Relaxed surfaces of CsIrTaO6 (Imma)

Miller indices refer to the conventional cell with roughly a = 7.3 Å, b = 7.3 Å, c = 10.3 Å. A slab's termination, or an adsorbate's site, needn't be the most stable one. Unless it was free, the lattice is the bulk crystal's, which may come from another functional.

A (011) slab (4 Cs, 4 Ir, 24 O and 4 Ta atoms, net moment 1.2 μB), relaxed in r2SCAN with the first 14 atoms held:
36
Lattice="7.32 0 0 -3.6013 6.3728 0 0 0 26.7822" pbc="T T F"
Ir 1.985 3.113 11.585
Cs 5.67 0.963 12.345
O 1.981 1.557 12.648
O 3.338 3.883 12.648
O 0.61 3.915 12.665
O -1.596 3.635 14.117
O -3.005 6.025 14.149
O -0.232 5.974 14.117
Ir 0.214 4.146 14.538
Ta 2.025 0.931 14.561
Ta 3.904 4.152 14.561
O 0.633 2.343 14.893
O 3.396 2.29 14.904
O 1.99 4.669 14.893
O 0.585 3.93 8.056
O 1.901 1.582 8.178
O 3.277 3.94 8.178
O 6.812 0.297 8.424
Ir 3.663 2.134 8.645
O 4.162 0.271 8.716
Ta 0.099 2.148 8.694
O 5.53 2.616 8.716
Ta 1.898 5.23 8.694
O 0.477 2.327 10.474
O 3.393 2.292 10.504
O 1.928 4.813 10.474
Cs -1.671 5.246 10.834
O -0.256 4.421 16.348
O 1.924 0.4 16.402
O 4.317 4.501 16.402
Cs 5.767 0.906 16.597
Ir -1.59 5.199 17.645
Cs 2.096 3.048 17.961
O -1.648 3.623 18.427
O -0.246 6.025 18.427
O -2.895 5.961 18.595

A (112) slab (12 Cs, 12 Ir, 72 O and 12 Ta atoms), relaxed in r2SCAN with the first 48 atoms held:
108
Lattice="12.5625 0 0 -4.2167 12.0285 0 0 0 29.5911" pbc="T T F"
Ir -2.048 6.008 12.316
Ta 4.257 6.01 12.346
Ta -4.133 12.025 12.346
Ir 2.125 12.022 12.316
O 1.953 0.336 12.746
O 6.086 1.811 12.746
O 4.495 4.104 12.744
O 8.677 5.605 12.739
O 6.126 6.35 12.746
O -2.303 7.825 12.746
O 8.667 10.119 12.744
O 0.288 11.619 12.739
O 3.73 1.805 14.132
Cs 1.139 3.752 14.15
O 6.922 4.136 14.09
O -1.512 5.624 14.082
Ir 7.415 5.999 14.137
O 7.903 7.819 14.132
Cs 5.312 9.766 14.15
O -1.468 10.15 14.09
O 2.661 11.638 14.082
Ir -0.975 12.013 14.137
O 12.086 0.329 14.176
Cs 9.53 2.265 14.171
Ta 5.329 3.028 14.156
O 3.697 6.343 14.176
Cs 1.14 8.279 14.171
Ta -3.061 9.042 14.156
O 1.935 0.34 15.495
O 6.124 1.853 15.509
O 4.492 4.13 15.519
O 8.694 5.619 15.467
O 6.108 6.354 15.495
O -2.265 7.868 15.509
O 8.665 10.145 15.519
O 0.305 11.633 15.467
Ta -1.966 5.995 16.005
Ir 4.292 5.993 15.975
Ir -4.098 12.007 15.975
Ta 2.207 12.009 16.005
O 8.293 0.32 16.406
O -0.136 1.796 16.406
O 10.834 4.089 16.404
O 2.455 5.589 16.399
O -0.097 6.335 16.406
O 4.037 7.81 16.406
O 2.445 10.103 16.404
O 6.627 11.604 16.399
O 5.584 0.428 7.588
O 9.757 6.442 7.588
Ta -1.856 5.786 8.894
Ta 2.317 11.8 8.894
O 8.224 0.56 8.981
O 10.773 3.859 8.979
O -0.166 6.575 8.981
O 2.383 9.873 8.979
O 2.293 5.57 9.154
O 6.466 11.584 9.154
O 0.547 4.048 10.396
Ir 1.138 5.964 10.397
O 4.72 10.062 10.396
Ir 5.311 11.979 10.397
O 5.622 0.286 10.487
O 9.795 6.301 10.487
O 10.036 1.788 10.591
Cs 3.116 2.333 10.612
Ta -1.051 3.032 10.566
Cs 7.628 3.485 10.608
O 1.647 7.802 10.591
Cs 7.289 8.348 10.612
Ta 3.122 9.046 10.566
Cs -0.761 9.498 10.607
O 0.105 1.506 11.133
O 4.278 7.52 11.132
O 8.117 0.239 11.688
O -0.272 6.253 11.688
O 2.478 5.536 11.779
O 6.651 11.551 11.779
O 10.735 4.025 11.926
O 2.345 10.039 11.926
Ta -0.99 3.062 17.715
Cs 7.587 3.656 17.72
O 4.833 5.624 17.658
Cs 7.533 8.447 17.746
Ta 3.181 9.077 17.715
Cs -0.821 9.688 17.714
O -3.559 11.636 17.658
Cs 3.372 2.452 17.761
O 0.732 3.966 17.757
O 4.904 9.98 17.755
O 5.706 0.19 17.863
O 10.24 1.689 17.946
Ir 1.282 5.843 17.864
O 9.876 6.202 17.862
O 1.848 7.704 17.945
Ir 5.455 11.856 17.864
O 10.977 4.157 19.117
O 2.447 5.4 19.132
O 2.589 10.172 19.117
O 6.619 11.411 19.131
O 8.277 0.401 19.16
O -0.114 6.414 19.16
Ir 6.499 0.086 19.605
Ir -1.892 6.1 19.603
O 6.175 1.819 19.816
O -2.215 7.833 19.812
O 10.02 5.427 21.037
O 1.633 11.441 21.039

A (112) slab (12 Cs, 12 Ir, 72 O and 12 Ta atoms, net moment 1.2 μB), relaxed in r2SCAN with the first 48 atoms held:
108
Lattice="12.5625 0 0 -4.2167 12.0285 0 0 0 29.5911" pbc="T T F"
Ir -2.048 6.008 12.316
Ta 4.257 6.01 12.346
Ta -4.133 12.025 12.346
Ir 2.125 12.022 12.316
O 1.953 0.336 12.746
O 6.086 1.811 12.746
O 4.495 4.104 12.744
O 8.677 5.605 12.739
O 6.126 6.35 12.746
O -2.303 7.825 12.746
O 8.667 10.119 12.744
O 0.288 11.619 12.739
O 3.73 1.805 14.132
Cs 1.139 3.752 14.15
O 6.922 4.136 14.09
O -1.512 5.624 14.082
Ir 7.415 5.999 14.137
O 7.903 7.819 14.132
Cs 5.312 9.766 14.15
O -1.468 10.15 14.09
O 2.661 11.638 14.082
Ir -0.975 12.013 14.137
O 12.086 0.329 14.176
Cs 9.53 2.265 14.171
Ta 5.329 3.028 14.156
O 3.697 6.343 14.176
Cs 1.14 8.279 14.171
Ta -3.061 9.042 14.156
O 1.935 0.34 15.495
O 6.124 1.853 15.509
O 4.492 4.13 15.519
O 8.694 5.619 15.467
O 6.108 6.354 15.495
O -2.265 7.868 15.509
O 8.665 10.145 15.519
O 0.305 11.633 15.467
Ta -1.966 5.995 16.005
Ir 4.292 5.993 15.975
Ir -4.098 12.007 15.975
Ta 2.207 12.009 16.005
O 8.293 0.32 16.406
O -0.136 1.796 16.406
O 10.834 4.089 16.404
O 2.455 5.589 16.399
O -0.097 6.335 16.406
O 4.037 7.81 16.406
O 2.445 10.103 16.404
O 6.627 11.604 16.399
O 5.596 0.405 7.568
O 9.714 6.486 7.598
O 8.269 0.465 8.948
Ta -1.889 5.807 8.886
Ta 2.314 11.784 8.886
O 10.715 3.875 8.977
O -0.196 6.587 8.971
O 2.393 9.863 8.964
O 2.283 5.619 9.117
O 6.558 11.552 9.123
O 0.538 4.04 10.332
Ir 5.342 11.941 10.348
Ir 1.126 5.966 10.374
O 4.721 10.095 10.354
O 5.634 0.301 10.467
O 10.05 1.734 10.496
Ta -1.05 3.051 10.535
O 9.784 6.315 10.488
Cs 3.124 2.338 10.644
O 1.637 7.816 10.596
Cs 7.312 8.317 10.615
Ta 3.097 9.027 10.566
Cs -0.796 9.492 10.629
Cs 7.633 3.484 10.678
O 0.058 1.519 11.159
O 4.287 7.56 11.152
O 8.106 0.273 11.696
O 2.495 5.537 11.739
O -0.273 6.237 11.677
O 6.642 11.54 11.737
O 10.728 4.014 11.902
O 2.365 10.045 11.923
Ta -0.989 3.063 17.718
O 4.829 5.62 17.657
Ta 3.185 9.078 17.717
O -3.561 11.634 17.656
Cs 3.39 2.471 17.792
Cs 7.613 3.623 17.756
O 0.737 3.956 17.752
Cs 7.549 8.465 17.773
Cs -0.776 9.641 17.758
O 4.91 9.968 17.751
O 5.731 0.198 17.854
Ir 1.277 5.842 17.869
O 9.9 6.212 17.855
Ir 5.448 11.856 17.87
O 10.247 1.695 17.951
O 1.857 7.708 17.95
O 8.266 0.417 19.122
O 10.979 4.162 19.119
O 2.439 5.392 19.133
O -0.122 6.43 19.126
O 2.588 10.175 19.119
O 6.61 11.406 19.133
Ir 6.491 0.076 19.627
Ir -1.897 6.092 19.624
O 6.166 1.805 19.845
O -2.221 7.822 19.841
O 10.037 5.41 21.061
O 1.65 11.421 21.066
